Relaxed structures from a DFT study of an N dangling bond (backed by two Si) near the interface of Si2N2O on Si(001)

They can include metastable forms and reference structures, such as a clean host or a free molecule. Learned potentials proposed many of the starting structures, and made any amorphous part.

A reaction's end (H9N50O25Si161, charge -1), relaxed in r2SCAN:
245
Lattice="11.5491 0 0 0 11.5491 0 -0.0578 0.2343 28.0609" pbc="T T T"
O 7.36 7.481 0.109
N 11.325 0.245 0.171
N 3.498 3.341 0.36
Si 9.494 3.924 0.719
Si 6.536 11.495 0.675
Si 1.38 0.343 0.891
Si 5.097 3.705 0.927
Si 5.894 7.632 0.868
Si 1.369 7.772 0.912
Si 9.699 0.106 0.985
Si 10.481 7.81 0.994
Si 2.071 4.03 1.139
Si 1.898 9.814 2.038
Si 5.813 1.815 2.108
Si 9.623 5.873 2.083
Si 5.962 9.647 2.096
Si 9.526 2.07 2.248
Si 5.585 5.712 2.191
Si 9.757 9.678 2.248
Si 1.671 2.092 2.412
Si 1.922 5.982 2.369
Si 7.645 5.809 3.449
Si 3.898 9.755 3.377
Si 3.806 1.915 3.485
Si 7.626 1.988 3.59
Si 11.474 5.77 3.6
Si 7.786 9.614 3.566
Si 0.092 9.745 3.614
Si 11.359 2.039 3.741
Si 3.826 5.924 3.694
Si 3.828 0.041 4.883
Si 3.833 3.875 4.872
Si 7.671 3.931 4.9
Si 7.683 7.698 4.91
Si 11.532 7.76 4.914
Si 3.866 7.892 4.915
Si 7.699 11.576 4.907
Si 11.51 0.071 5.01
Si 11.475 3.941 5.051
Si 1.924 0.061 6.292
Si 1.927 3.881 6.273
Si 5.743 3.925 6.253
Si 9.542 3.924 6.34
Si 9.603 7.738 6.296
Si 1.922 7.773 6.268
Si 5.77 7.791 6.297
Si 5.758 11.599 6.253
Si 9.577 11.585 6.334
Si 5.761 1.994 7.611
Si 1.938 5.814 7.611
Si 5.735 5.83 7.638
Si 1.894 9.684 7.648
Si 1.921 1.981 7.653
Si 9.58 1.982 7.669
Si 9.586 5.829 7.692
Si 5.765 9.71 7.658
Si 9.575 9.663 7.683
Si 3.847 1.996 8.996
Si 7.656 1.988 9.019
Si 11.529 1.981 9
Si 0.011 5.783 8.984
Si 3.822 5.799 9.013
Si 7.649 5.818 9.03
Si 3.828 9.69 9.004
Si 11.529 9.671 9.018
Si 7.658 9.703 9.053
Si 0.005 7.704 10.323
Si 3.824 7.738 10.326
Si 3.834 0.086 10.357
Si 7.661 0.095 10.411
Si -0.005 3.88 10.4
Si 3.818 3.881 10.412
Si 7.661 3.885 10.416
Si 7.644 7.747 10.362
Si -0.018 11.618 10.365
Si 9.615 7.704 11.639
Si 1.916 0.124 11.719
Si 1.921 7.737 11.692
Si 5.715 7.705 11.707
Si 9.616 11.625 11.733
Si 1.899 3.872 11.813
Si 5.73 3.858 11.791
Si 9.612 3.873 11.768
Si 5.72 11.634 11.765
Si 5.708 9.642 13.004
Si 9.626 9.625 12.959
Si 1.897 9.709 12.968
Si 1.924 5.849 13.108
Si 5.74 5.797 13.111
Si 9.574 5.838 13.066
Si 1.896 1.958 13.245
Si 5.707 1.967 13.23
Si 9.655 1.953 13.176
Si 7.683 9.477 14.235
Si 3.774 9.677 14.342
Si -0.008 9.764 14.309
Si 11.505 5.963 14.384
Si 7.707 1.882 14.493
Si 7.663 5.749 14.463
Si 3.847 5.789 14.512
Si -0.014 2.006 14.672
Si 3.788 1.97 14.703
Si 7.676 11.326 15.587
Si 3.774 7.792 15.732
Si 11.494 7.937 15.709
Si 7.808 3.826 15.836
Si -0.008 4.144 15.815
Si 7.641 7.691 15.782
Si 3.806 11.428 15.909
Si 11.444 11.467 15.932
Si 3.794 3.991 16.09
Si 5.86 10.671 16.891
Si 1.842 7.86 17.089
Si 9.577 8.054 17.058
Si 5.664 8.155 17.058
Si 5.904 3.664 17.202
Si 9.688 4.408 17.196
Si 9.384 11.069 17.163
Si 1.767 4.648 17.326
Si 1.83 11.103 17.255
O 9.299 0.957 18.002
N 1.689 6.305 18.041
N 1.904 9.451 17.986
H 9.988 3.267 18.102
N 9.13 9.563 18.062
N 6.092 2.192 18.249
O 5.297 7.272 18.438
O 1.472 3.511 18.495
N 1.937 0.665 18.602
N 6.302 4.694 18.606
Si 6.174 0.497 18.709
Si 9.679 6.399 18.768
N 8.178 7.222 19.142
Si 1.721 2.212 19.417
Si 5.493 5.975 19.412
Si 8.862 1.455 19.468
Si 6.646 3.267 19.489
Si 8.305 8.891 19.49
N 11.077 7.211 19.633
N 4.87 11.235 19.591
Si 3.332 0.367 19.7
Si 1.107 6.613 19.688
Si 1.679 9.492 19.694
H 9.565 5.286 19.777
N 7.507 0.481 19.872
N 3.369 2.071 19.958
N 8.241 3.005 19.954
N 4.092 5.143 19.981
H 7.779 6.803 19.978
O 6.82 9.426 19.959
O 0.128 9.781 20.094
N 2.132 7.947 20.349
O 10.127 1.173 20.447
N 2.568 10.654 20.619
Si 4.111 3.435 20.65
Si 10.88 8.506 20.729
Si 5.509 10.04 20.749
O 5.705 3.136 20.829
N 1.323 5.347 20.78
O 6.223 6.461 20.848
N 0.807 2.5 20.941
N 9.252 8.861 20.95
Si 2.987 5.494 21.229
N 4.736 8.618 21.446
Si 7.489 0.364 21.587
Si 10.845 2.076 21.589
Si 8.439 3.291 21.657
O 10.049 3.502 21.794
Si 1.327 3.929 21.769
Si 3.087 8.153 21.812
N 3.046 3.899 21.867
N 6.017 11.168 21.988
H 7.695 4.464 22.093
Si 5.904 7.469 22.107
O -0.009 8.278 22.211
Si 2.432 10.799 22.287
N 8.693 11.006 22.361
N 8.033 1.802 22.486
N 3.06 6.598 22.512
Si 8.683 9.321 22.485
N 7.177 8.481 22.747
O 3.606 0.202 22.77
O 1.075 11.437 22.844
N 2.603 9.279 23
Si 5.137 0.347 23.227
N 10.748 1.435 23.219
Si 9.124 0.748 23.412
N 5.172 2.058 23.392
H 6.045 2.567 23.393
N 0.802 4.283 23.433
N 5.379 6.412 23.478
H 6.806 8.793 23.646
Si 11.098 8.115 23.755
Si 0.807 1.099 23.888
O 7.943 6.075 23.87
N 10.536 6.53 23.934
N 9.72 9.15 23.933
N 2.194 2.14 23.964
Si 3.772 5.991 23.986
Si 3.869 2.624 24.298
N 3.491 4.332 24.441
Si 11.317 5.129 24.418
Si 6.523 5.986 24.617
Si 1.884 3.694 24.66
Si 2.201 9.385 24.651
Si 9.212 5.973 24.818
N 5.42 11.374 24.823
N 0.876 8.252 24.863
N 8.515 11.597 24.917
N 9.872 4.381 25.015
H 1.8 10.725 24.959
H 5.233 10.426 25.124
O 6.541 4.486 25.234
Si 9.193 10.062 25.29
N 3.203 6.804 25.407
O 0.558 0.732 25.455
O 6.437 7.129 25.785
O 3.459 9.316 25.753
N 0.662 5.56 25.876
Si 1.508 7.008 25.876
N 4.121 2.09 25.97
Si 5.413 0.99 26.075
O 8.066 9.219 26.128
N 6.855 1.975 26.16
O 8.923 6.715 26.238
N 9.787 1.765 26.336
N 1.627 3.262 26.333
O 10.401 10.513 26.296
Si 8.252 1.004 26.376
Si 9.758 3.462 26.443
Si 10.97 0.5 26.545
Si 6.87 3.643 26.604
Si 7.702 7.726 26.61
Si 3.553 7.955 26.652
Si 2.934 2.448 27.14
Si 0.794 4.443 27.254
N 8.366 3.91 27.365
N 1.993 7.68 27.399
O 5.439 11.671 27.465
O 5.778 4.254 27.588
H 10.026 8.185 27.642
N 10.785 4.006 27.696
O 4.718 8.024 27.736
O 2.399 1.027 27.784
N 8.137 0.301 28.01

A reaction's end (H9N50O25Si161, charge -1), relaxed in r2SCAN:
245
Lattice="11.5491 0 0 0 11.5491 0 -0.0578 0.2343 28.0609" pbc="T T T"
O 7.356 7.48 0.116
N 11.324 0.223 0.169
N 3.5 3.332 0.359
Si 9.492 3.905 0.717
Si 6.535 11.481 0.671
Si 1.379 0.333 0.892
Si 5.098 3.695 0.925
Si 5.885 7.63 0.864
Si 1.366 7.768 0.905
Si 9.698 0.094 0.982
Si 10.478 7.807 0.993
Si 2.073 4.022 1.137
Si 1.897 9.809 2.038
Si 5.813 1.807 2.108
Si 9.622 5.867 2.076
Si 5.958 9.643 2.098
Si 9.524 2.059 2.25
Si 5.583 5.709 2.186
Si 9.756 9.673 2.252
Si 1.67 2.087 2.41
Si 1.922 5.98 2.363
Si 7.644 5.814 3.444
Si 3.896 9.759 3.379
Si 3.805 1.917 3.485
Si 7.624 1.988 3.591
Si 11.473 5.776 3.596
Si 7.784 9.618 3.569
Si 0.092 9.749 3.616
Si 11.359 2.043 3.742
Si 3.825 5.929 3.69
Si 3.828 0.046 4.886
Si 3.833 3.882 4.869
Si 7.672 3.939 4.896
Si 7.683 7.704 4.912
Si 11.534 7.766 4.917
Si 3.866 7.897 4.915
Si 7.698 11.581 4.912
Si 11.512 0.077 5.013
Si 11.476 3.949 5.048
Si 5.744 3.941 6.249
Si 1.926 0.074 6.297
Si 5.757 0.063 6.258
Si 1.928 3.897 6.27
Si 9.542 3.939 6.338
Si 1.924 7.787 6.272
Si 5.769 7.805 6.3
Si 9.604 7.751 6.298
Si 9.578 11.597 6.337
Si 5.764 2.014 7.61
Si 1.94 5.83 7.613
Si 5.737 5.845 7.638
Si 1.924 2.001 7.652
Si 9.582 1.998 7.668
Si 9.588 5.843 7.692
Si 1.899 9.7 7.657
Si 5.763 9.726 7.666
Si 9.578 9.678 7.687
Si -0.016 2.005 8.998
Si 3.849 2.029 8.993
Si 7.658 2.011 9.017
Si 0.013 5.804 8.985
Si 3.825 5.823 9.015
Si 7.651 5.838 9.031
Si -0.017 9.693 9.024
Si 3.83 9.718 9.023
Si 7.659 9.724 9.058
Si 0.007 7.725 10.328
Si 3.827 7.758 10.337
Si -0.012 0.098 10.366
Si 3.84 0.133 10.364
Si 7.664 0.122 10.411
Si -0.002 3.903 10.402
Si 3.82 3.911 10.418
Si 7.664 3.906 10.418
Si 7.646 7.768 10.365
Si 9.616 7.734 11.643
Si 9.62 0.11 11.729
Si 1.92 0.171 11.724
Si 5.722 7.729 11.716
Si 1.92 7.764 11.702
Si 5.728 0.13 11.773
Si 1.899 3.908 11.82
Si 5.734 3.886 11.796
Si 9.616 3.899 11.768
Si 5.704 9.682 12.992
Si 9.634 9.663 12.952
Si 1.913 9.751 12.958
Si 5.748 5.818 13.124
Si 1.92 5.879 13.128
Si 9.577 5.864 13.066
Si 9.661 1.986 13.18
Si 1.894 2.005 13.263
Si 5.723 2.011 13.256
Si 7.677 9.541 14.209
Si 3.78 9.699 14.345
Si 0.01 9.83 14.284
Si 11.491 6.011 14.404
Si 7.734 1.936 14.527
Si 3.852 5.81 14.522
Si 7.679 5.777 14.477
Si 3.793 1.988 14.714
Si -0.026 2.053 14.693
Si 7.675 11.369 15.595
Si 3.785 7.812 15.738
Si 7.612 7.751 15.736
Si 11.504 8.015 15.685
Si 7.825 3.882 15.903
Si -0.016 4.203 15.857
Si 3.808 11.441 15.918
Si 11.438 11.508 15.934
Si 3.808 4.006 16.095
Si 9.541 8.209 16.948
Si 5.863 10.682 16.897
Si 1.844 7.875 17.078
Si 5.676 8.166 17.074
Si 5.904 3.665 17.23
Si 9.379 11.103 17.174
Si 9.721 4.416 17.339
Si 1.79 4.655 17.325
Si 1.824 11.113 17.254
O 9.298 0.996 18.009
N 1.689 6.311 18.023
N 1.896 9.457 17.98
N 9.111 9.595 18.05
H 10.07 3.298 18.244
N 6.1 2.184 18.257
O 5.312 7.263 18.433
O 1.483 3.514 18.488
Si 9.665 6.572 18.507
N 1.926 0.671 18.599
N 6.326 4.677 18.621
Si 6.165 0.487 18.726
N 8.164 7.144 19.006
Si 1.724 2.215 19.415
Si 5.594 5.997 19.437
Si 8.86 1.45 19.491
Si 6.657 3.254 19.504
Si 8.249 8.743 19.468
N 11.007 7.058 19.623
N 4.855 11.22 19.604
Si 3.316 0.355 19.703
Si 1.094 6.567 19.67
Si 1.644 9.462 19.685
N 7.502 0.476 19.878
O 6.799 9.395 19.926
N 3.371 2.064 19.953
N 8.252 3.007 19.982
N 4.155 5.148 19.997
O 0.072 9.665 20.043
N 2.1 7.917 20.335
O 10.131 1.161 20.457
Si 4.131 3.428 20.644
N 2.515 10.641 20.6
Si 10.822 8.4 20.704
Si 5.507 10.005 20.74
O 5.715 3.097 20.837
N 1.349 5.32 20.767
N 0.804 2.498 20.94
O 6.274 6.468 20.875
N 9.206 8.774 20.932
Si 3.017 5.481 21.219
H 8.842 6.109 21.177
N 4.721 8.593 21.443
Si 7.497 0.317 21.588
Si 10.846 2.066 21.6
H 9.414 5.861 21.58
Si 8.418 3.248 21.7
O 10.031 3.48 21.82
Si 1.348 3.915 21.772
Si 3.071 8.126 21.799
N 3.064 3.885 21.863
N 6.025 11.127 21.988
Si 5.91 7.455 22.114
H 7.629 4.367 22.185
O -0.04 8.182 22.176
Si 2.418 10.777 22.272
N 8.716 10.96 22.341
N 8.034 1.746 22.497
N 3.051 6.578 22.512
Si 8.678 9.275 22.469
O 3.608 11.723 22.732
N 7.156 8.486 22.765
O 1.073 11.419 22.846
N 2.579 9.256 22.98
Si 5.134 0.317 23.214
N 10.751 1.412 23.225
Si 9.135 0.699 23.406
N 5.173 2.027 23.389
H 6.046 2.536 23.381
N 0.808 4.266 23.435
N 5.373 6.396 23.487
H 6.75 8.883 23.613
Si 11.093 8.069 23.736
Si 0.81 1.078 23.892
O 7.939 6.062 23.891
N 9.729 9.115 23.916
N 2.199 2.118 23.96
Si 3.768 5.973 23.984
N 10.529 6.494 23.953
Si 3.876 2.605 24.295
N 3.494 4.31 24.439
Si 11.314 5.096 24.427
Si 6.515 5.966 24.626
Si 2.19 9.356 24.633
Si 1.89 3.671 24.659
Si 9.207 5.939 24.837
N 0.875 8.214 24.841
N 5.401 11.347 24.815
N 8.518 11.553 24.909
N 9.87 4.345 25.022
H 1.78 10.69 24.955
H 5.199 10.403 25.12
O 6.537 4.459 25.232
Si 9.205 10.021 25.277
N 3.198 6.774 25.413
O 0.569 0.713 25.46
O 3.457 9.29 25.727
O 6.429 7.095 25.807
N 0.653 5.539 25.886
Si 1.502 6.984 25.874
N 4.124 2.073 25.969
Si 5.411 0.966 26.066
N 6.858 1.944 26.148
O 8.08 9.181 26.119
N 9.787 1.729 26.329
N 1.63 3.244 26.332
O 8.919 6.675 26.262
O 10.412 10.481 26.283
Si 8.252 0.968 26.364
Si 9.758 3.423 26.447
Si 10.974 0.468 26.541
Si 6.871 3.613 26.598
Si 7.701 7.697 26.616
Si 3.547 7.94 26.644
Si 2.938 2.434 27.14
Si 0.791 4.42 27.255
N 8.366 3.874 27.366
N 1.984 7.678 27.391
O 5.439 11.651 27.46
O 5.784 4.228 27.587
H 10.02 8.189 27.643
N 10.786 3.969 27.7
O 4.707 8.025 27.735
O 2.403 1.016 27.789
N 8.136 0.279 28.006

A reaction's end (H9N50O25Si161, charge -1), relaxed in r2SCAN:
245
Lattice="11.5491 0 0 0 11.5491 0 -0.0578 0.2343 28.0609" pbc="T T T"
O 7.359 7.461 0.111
N 11.325 0.232 0.17
N 3.5 3.332 0.357
Si 9.491 3.909 0.721
Si 6.537 11.483 0.676
Si 1.381 0.332 0.897
Si 5.1 3.696 0.923
Si 5.895 7.623 0.874
Si 1.366 7.765 0.915
Si 9.698 0.097 0.987
Si 10.481 7.805 0.99
Si 2.075 4.022 1.143
Si 1.898 9.808 2.04
Si 5.813 1.808 2.106
Si 9.623 5.869 2.075
Si 5.962 9.643 2.097
Si 9.525 2.062 2.249
Si 5.586 5.704 2.189
Si 9.756 9.672 2.247
Si 1.671 2.086 2.413
Si 1.921 5.979 2.37
Si 7.646 5.815 3.443
Si 3.899 9.759 3.377
Si 3.807 1.921 3.486
Si 7.625 1.99 3.589
Si 11.47 5.778 3.597
Si 7.788 9.619 3.564
Si 0.09 9.749 3.613
Si 11.358 2.043 3.741
Si 3.826 5.929 3.693
Si 3.829 0.047 4.885
Si 3.832 3.884 4.874
Si 7.673 3.939 4.893
Si 7.684 7.706 4.909
Si 11.531 7.769 4.916
Si 3.868 7.899 4.916
Si 7.699 11.581 4.907
Si 11.51 0.077 5.011
Si 11.473 3.95 5.046
Si 5.747 3.942 6.247
Si 1.924 0.075 6.295
Si 5.76 0.063 6.252
Si 1.922 3.902 6.27
Si 9.54 3.94 6.338
Si 1.922 7.791 6.269
Si 5.774 7.808 6.297
Si 9.603 7.755 6.298
Si 9.577 11.599 6.335
Si 1.918 2.003 7.647
Si 5.766 2.012 7.6
Si 1.935 5.837 7.608
Si 5.743 5.849 7.631
Si 9.58 1.999 7.666
Si 9.588 5.847 7.689
Si 1.899 9.702 7.654
Si 5.764 9.727 7.661
Si 9.575 9.68 7.686
Si 3.852 2.029 8.974
Si 7.656 2.013 9.015
Si 11.528 2.006 8.997
Si 0.009 5.811 8.985
Si 3.826 5.831 8.998
Si 7.653 5.843 9.03
Si -0.019 9.697 9.022
Si 3.832 9.718 9.016
Si 7.657 9.728 9.058
Si 3.841 0.137 10.349
Si 0.003 7.731 10.33
Si 3.828 7.758 10.332
Si -0.018 0.1 10.368
Si 7.661 0.127 10.413
Si -0.002 3.906 10.397
Si 3.827 3.915 10.387
Si 7.664 3.911 10.413
Si 7.648 7.773 10.366
Si 9.614 0.112 11.736
Si 1.925 0.177 11.709
Si 5.72 7.733 11.711
Si 9.613 7.745 11.652
Si 1.922 7.766 11.693
Si 5.719 0.139 11.764
Si 1.918 3.904 11.782
Si 5.727 3.897 11.776
Si 9.613 3.9 11.763
Si 1.913 9.759 12.94
Si 5.693 9.69 12.98
Si 9.629 9.669 12.973
Si 5.75 5.822 13.117
Si 1.932 5.863 13.094
Si 9.582 5.865 13.062
Si 1.902 2.015 13.236
Si 5.712 2.029 13.233
Si 9.66 1.994 13.185
Si 7.663 9.571 14.22
Si 3.771 9.704 14.336
Si 0.019 9.861 14.275
Si -0.03 5.993 14.374
Si 7.71 1.956 14.51
Si 3.85 5.81 14.51
Si 7.681 5.782 14.479
Si 3.789 1.993 14.703
Si -0.006 2.061 14.681
Si 0 7.993 15.607
Si 7.66 11.408 15.59
Si 3.757 7.813 15.725
Si 7.587 7.755 15.735
Si 0.001 4.202 15.842
Si 7.812 3.88 15.9
Si 3.791 11.445 15.909
Si 11.437 11.543 15.931
Si 3.8 4.013 16.089
Si 9.508 8.692 16.651
Si 5.847 10.715 16.884
Si 5.631 8.204 17.048
Si 1.826 7.87 17.07
Si 9.386 11.11 17.113
Si 5.892 3.67 17.229
Si 1.811 11.116 17.245
Si 9.731 4.361 17.318
Si 1.784 4.65 17.328
H 10.218 7.265 17.41
O 9.292 0.998 17.999
N 1.655 6.31 18.044
N 1.875 9.45 17.978
N 9.089 9.629 18.148
H 10.087 3.273 18.249
N 6.08 2.198 18.274
H 7.583 6.8 18.43
O 5.386 7.259 18.431
O 1.489 3.509 18.499
N 1.929 0.661 18.605
N 6.326 4.702 18.629
Si 9.809 6.454 18.616
Si 6.154 0.493 18.728
N 8.304 7.145 19.046
Si 1.729 2.203 19.416
Si 8.857 1.435 19.476
Si 6.657 3.265 19.507
Si 5.51 5.971 19.45
Si 8.295 8.825 19.503
N 4.854 11.205 19.614
Si 3.311 0.335 19.707
Si 1.122 6.548 19.706
N 11.009 7.003 19.748
Si 1.639 9.451 19.681
N 7.495 0.469 19.879
N 3.374 2.045 19.965
N 8.253 3.001 19.968
N 4.106 5.128 19.997
O 6.806 9.355 19.951
O 0.059 9.631 20.039
N 2.099 7.91 20.349
O 10.125 1.153 20.454
N 2.503 10.625 20.605
Si 4.124 3.401 20.662
O 5.718 3.123 20.846
N 1.351 5.298 20.795
O 6.258 6.47 20.847
Si 10.839 8.395 20.768
Si 5.508 10 20.752
N 0.813 2.478 20.944
N 9.21 8.722 20.974
Si 3.008 5.459 21.254
N 4.718 8.586 21.443
Si 7.497 0.32 21.59
Si 10.848 2.056 21.592
Si 8.436 3.252 21.682
O 10.048 3.484 21.793
Si 1.349 3.887 21.793
Si 3.072 8.123 21.816
N 3.069 3.863 21.885
N 6.029 11.123 21.995
H 7.693 4.419 22.133
Si 5.906 7.444 22.11
O -0.007 8.231 22.225
Si 2.417 10.769 22.28
N 8.718 10.955 22.338
N 8.041 1.754 22.49
N 3.051 6.573 22.526
Si 8.668 9.27 22.501
O 3.609 11.724 22.714
N 7.144 8.481 22.772
O 1.071 11.41 22.853
N 2.592 9.254 22.998
Si 5.129 0.316 23.216
N 10.751 1.411 23.218
Si 9.137 0.7 23.407
N 5.168 2.028 23.385
H 6.046 2.527 23.409
N 0.807 4.252 23.442
N 5.377 6.379 23.475
H 6.727 8.869 23.618
Si 11.097 8.08 23.775
Si 0.809 1.075 23.895
O 7.946 6.059 23.866
N 10.537 6.498 23.94
N 9.718 9.112 23.939
N 2.198 2.114 23.964
Si 3.773 5.967 24
Si 3.873 2.601 24.302
Si 11.319 5.099 24.427
N 3.492 4.307 24.45
Si 6.526 5.963 24.614
Si 1.887 3.667 24.676
Si 2.199 9.361 24.654
Si 9.21 5.942 24.822
N 5.393 11.348 24.816
N 0.878 8.225 24.871
N 8.512 11.56 24.907
N 9.872 4.351 25.015
H 1.8 10.702 24.96
H 5.198 10.404 25.124
O 6.549 4.46 25.223
Si 9.193 10.03 25.296
N 3.207 6.781 25.416
O 0.562 0.707 25.458
O 3.462 9.292 25.747
O 6.435 7.099 25.786
N 0.667 5.533 25.88
Si 1.512 6.982 25.888
N 4.122 2.07 25.972
Si 5.41 0.965 26.071
N 6.855 1.948 26.142
O 8.064 9.191 26.129
O 8.921 6.686 26.24
N 9.787 1.737 26.32
N 1.624 3.234 26.341
O 10.403 10.489 26.292
Si 8.251 0.978 26.368
Si 9.756 3.431 26.445
Si 10.971 0.477 26.548
Si 6.869 3.616 26.598
Si 7.699 7.697 26.613
Si 3.555 7.938 26.658
Si 2.938 2.43 27.148
Si 0.792 4.418 27.263
N 8.364 3.88 27.362
N 1.997 7.666 27.403
O 5.444 11.648 27.459
O 5.776 4.231 27.576
H 10.023 8.186 27.638
N 10.782 3.979 27.695
O 4.724 8.019 27.734
O 2.405 1.009 27.79
N 8.138 0.287 28.003

A reaction's end (H9N50O25Si161, charge -1), relaxed in r2SCAN:
245
Lattice="11.5491 0 0 0 11.5491 0 -0.0578 0.2343 28.0609" pbc="T T T"
O 7.361 7.482 0.113
N 11.324 0.234 0.169
N 3.499 3.337 0.359
Si 9.49 3.913 0.722
Si 6.536 11.486 0.673
Si 1.38 0.336 0.894
Si 5.099 3.701 0.922
Si 5.893 7.632 0.869
Si 1.366 7.769 0.915
Si 9.698 0.1 0.985
Si 10.479 7.808 0.993
Si 2.072 4.025 1.141
Si 1.898 9.811 2.04
Si 5.816 1.812 2.103
Si 9.622 5.872 2.08
Si 5.962 9.646 2.098
Si 9.525 2.064 2.25
Si 5.586 5.711 2.187
Si 9.757 9.675 2.25
Si 1.671 2.088 2.412
Si 1.921 5.981 2.369
Si 7.645 5.814 3.448
Si 3.9 9.758 3.376
Si 3.809 1.919 3.481
Si 7.625 1.99 3.59
Si 11.472 5.776 3.6
Si 7.786 9.618 3.568
Si 0.092 9.748 3.615
Si 11.359 2.043 3.741
Si 3.828 5.929 3.691
Si 3.834 0.046 4.878
Si 3.836 3.881 4.867
Si 7.672 3.938 4.897
Si 7.684 7.705 4.913
Si 11.534 7.766 4.918
Si 3.869 7.897 4.914
Si 7.7 11.582 4.909
Si 11.512 0.076 5.009
Si 11.475 3.948 5.049
Si 1.931 0.071 6.283
Si 5.76 0.06 6.254
Si 1.929 3.895 6.266
Si 5.745 3.937 6.25
Si 9.542 3.935 6.339
Si 9.605 7.75 6.298
Si 1.928 7.786 6.27
Si 5.771 7.803 6.3
Si 9.579 11.595 6.333
Si 1.926 1.993 7.638
Si 5.764 2.007 7.608
Si 1.944 5.826 7.609
Si 5.738 5.842 7.638
Si 1.905 9.704 7.647
Si 9.582 1.993 7.667
Si 9.588 5.84 7.691
Si 5.766 9.725 7.664
Si 9.579 9.677 7.685
Si -0.009 1.992 8.984
Si 3.845 2.017 8.985
Si 7.658 2 9.016
Si 0.016 5.801 8.979
Si 3.826 5.818 9.016
Si 7.652 5.834 9.03
Si -0.01 9.698 9.011
Si 3.831 9.719 9.016
Si 7.66 9.722 9.056
Si 0.017 7.731 10.31
Si 3.831 7.761 10.329
Si -0.017 0.094 10.363
Si 3.843 0.127 10.366
Si 7.661 0.116 10.417
Si 0.008 3.889 10.382
Si 3.82 3.896 10.408
Si 7.664 3.898 10.411
Si 7.649 7.765 10.362
Si 9.631 7.75 11.621
Si 1.916 0.166 11.718
Si 9.63 3.878 11.741
Si 5.722 7.738 11.709
Si 1.924 7.764 11.693
Si 9.618 11.644 11.735
Si 5.726 0.112 11.783
Si 1.899 3.901 11.811
Si 5.731 3.868 11.786
Si 9.606 5.858 12.997
Si 1.91 9.747 12.955
Si 5.736 9.672 13.015
Si 9.59 9.652 12.97
Si 5.75 5.811 13.085
Si 1.932 5.875 13.116
Si 9.652 1.978 13.176
Si 1.891 2 13.258
Si 5.732 2 13.26
Si 7.671 9.407 14.28
Si 3.784 9.697 14.333
Si -0.007 9.829 14.265
Si 7.711 5.739 14.366
Si 11.493 5.995 14.379
Si 7.741 1.917 14.548
Si 3.867 5.806 14.509
Si 3.791 1.988 14.706
Si 11.517 2.042 14.687
Si 7.676 11.313 15.555
Si 3.771 7.809 15.726
Si 11.509 8.005 15.657
Si -0.009 4.194 15.845
Si 7.816 3.898 15.873
Si 3.803 11.443 15.905
Si 11.433 11.492 15.935
Si 7.582 7.439 15.953
Si 3.81 4.008 16.087
H 7.461 6.191 16.927
Si 9.563 8.203 16.932
Si 5.855 10.694 16.878
Si 1.837 7.866 17.069
Si 5.626 8.197 17.085
Si 5.907 3.686 17.226
Si 1.825 11.106 17.244
Si 9.356 11.103 17.162
Si 9.72 4.418 17.315
Si 1.79 4.646 17.321
O 9.278 0.998 17.997
N 1.673 6.306 18.033
N 1.899 9.445 17.976
N 9.11 9.585 18.069
H 10.066 3.319 18.245
N 6.084 2.197 18.265
O 1.487 3.508 18.492
Si 9.805 6.573 18.502
H 7.6 6.785 18.514
O 5.319 7.272 18.474
N 1.929 0.659 18.599
N 6.288 4.691 18.648
Si 6.157 0.497 18.711
N 8.287 7.129 19.181
Si 1.722 2.203 19.412
Si 8.845 1.457 19.477
Si 6.633 3.261 19.514
Si 5.484 5.97 19.458
Si 8.294 8.825 19.5
N 4.858 11.215 19.601
Si 3.316 0.343 19.701
Si 1.117 6.559 19.689
N 11.026 7.054 19.683
Si 1.662 9.456 19.679
N 7.495 0.477 19.874
O 6.813 9.384 19.936
N 3.363 2.049 19.966
N 8.236 3.014 19.97
N 4.082 5.122 20
O 0.089 9.666 20.038
N 2.111 7.912 20.344
O 10.117 1.166 20.443
N 2.525 10.63 20.605
Si 4.106 3.408 20.665
Si 10.855 8.419 20.736
Si 5.509 10.013 20.744
N 1.33 5.314 20.794
N 0.801 2.485 20.937
O 5.698 3.11 20.855
O 6.222 6.451 20.866
N 9.24 8.8 20.95
Si 2.989 5.465 21.255
N 4.726 8.601 21.447
Si 7.491 0.339 21.587
Si 10.839 2.066 21.587
Si 8.429 3.273 21.679
O 10.043 3.496 21.789
Si 1.33 3.898 21.785
Si 3.078 8.13 21.81
N 3.046 3.869 21.887
N 6.023 11.139 21.988
H 7.687 4.44 22.132
Si 5.907 7.452 22.11
O -0.012 8.217 22.203
Si 2.418 10.778 22.276
N 8.705 10.979 22.345
N 8.034 1.774 22.489
N 3.051 6.581 22.525
Si 8.68 9.293 22.484
O 3.605 11.73 22.73
N 7.162 8.485 22.751
O 1.07 11.421 22.843
N 2.588 9.26 22.992
Si 5.129 0.323 23.217
N 10.747 1.422 23.214
Si 9.129 0.72 23.407
N 5.167 2.034 23.391
H 6.041 2.541 23.393
N 0.798 4.258 23.442
N 5.374 6.401 23.488
H 6.756 8.865 23.608
Si 11.097 8.085 23.756
Si 0.806 1.083 23.888
O 7.941 6.074 23.875
N 10.531 6.506 23.941
N 9.728 9.13 23.924
N 2.195 2.12 23.966
Si 3.771 5.977 23.999
Si 3.87 2.609 24.301
N 3.489 4.316 24.448
Si 11.313 5.106 24.427
Si 6.522 5.974 24.623
Si 2.195 9.366 24.646
Si 1.884 3.674 24.669
Si 9.207 5.952 24.826
N 5.399 11.354 24.817
N 0.875 8.228 24.86
N 8.514 11.572 24.909
N 9.866 4.36 25.019
H 1.791 10.705 24.955
H 5.202 10.41 25.124
O 6.547 4.468 25.227
Si 9.198 10.04 25.285
N 3.201 6.786 25.419
O 0.557 0.716 25.452
O 3.457 9.299 25.743
O 6.434 7.106 25.8
N 0.659 5.543 25.883
Si 1.506 6.991 25.884
N 4.121 2.077 25.972
Si 5.41 0.972 26.07
N 6.854 1.955 26.149
O 8.071 9.197 26.118
O 8.922 6.694 26.248
N 9.786 1.745 26.328
N 1.624 3.245 26.339
O 10.404 10.495 26.29
Si 8.25 0.984 26.37
Si 9.754 3.44 26.447
Si 10.97 0.483 26.545
Si 6.868 3.624 26.599
Si 7.702 7.709 26.614
Si 3.549 7.947 26.656
Si 2.936 2.438 27.146
Si 0.79 4.426 27.26
N 8.362 3.888 27.368
N 1.988 7.677 27.4
O 5.441 11.654 27.46
O 5.775 4.241 27.578
H 10.026 8.188 27.641
N 10.781 3.987 27.698
O 4.716 8.027 27.737
O 2.403 1.016 27.789
N 8.137 0.289 28.006
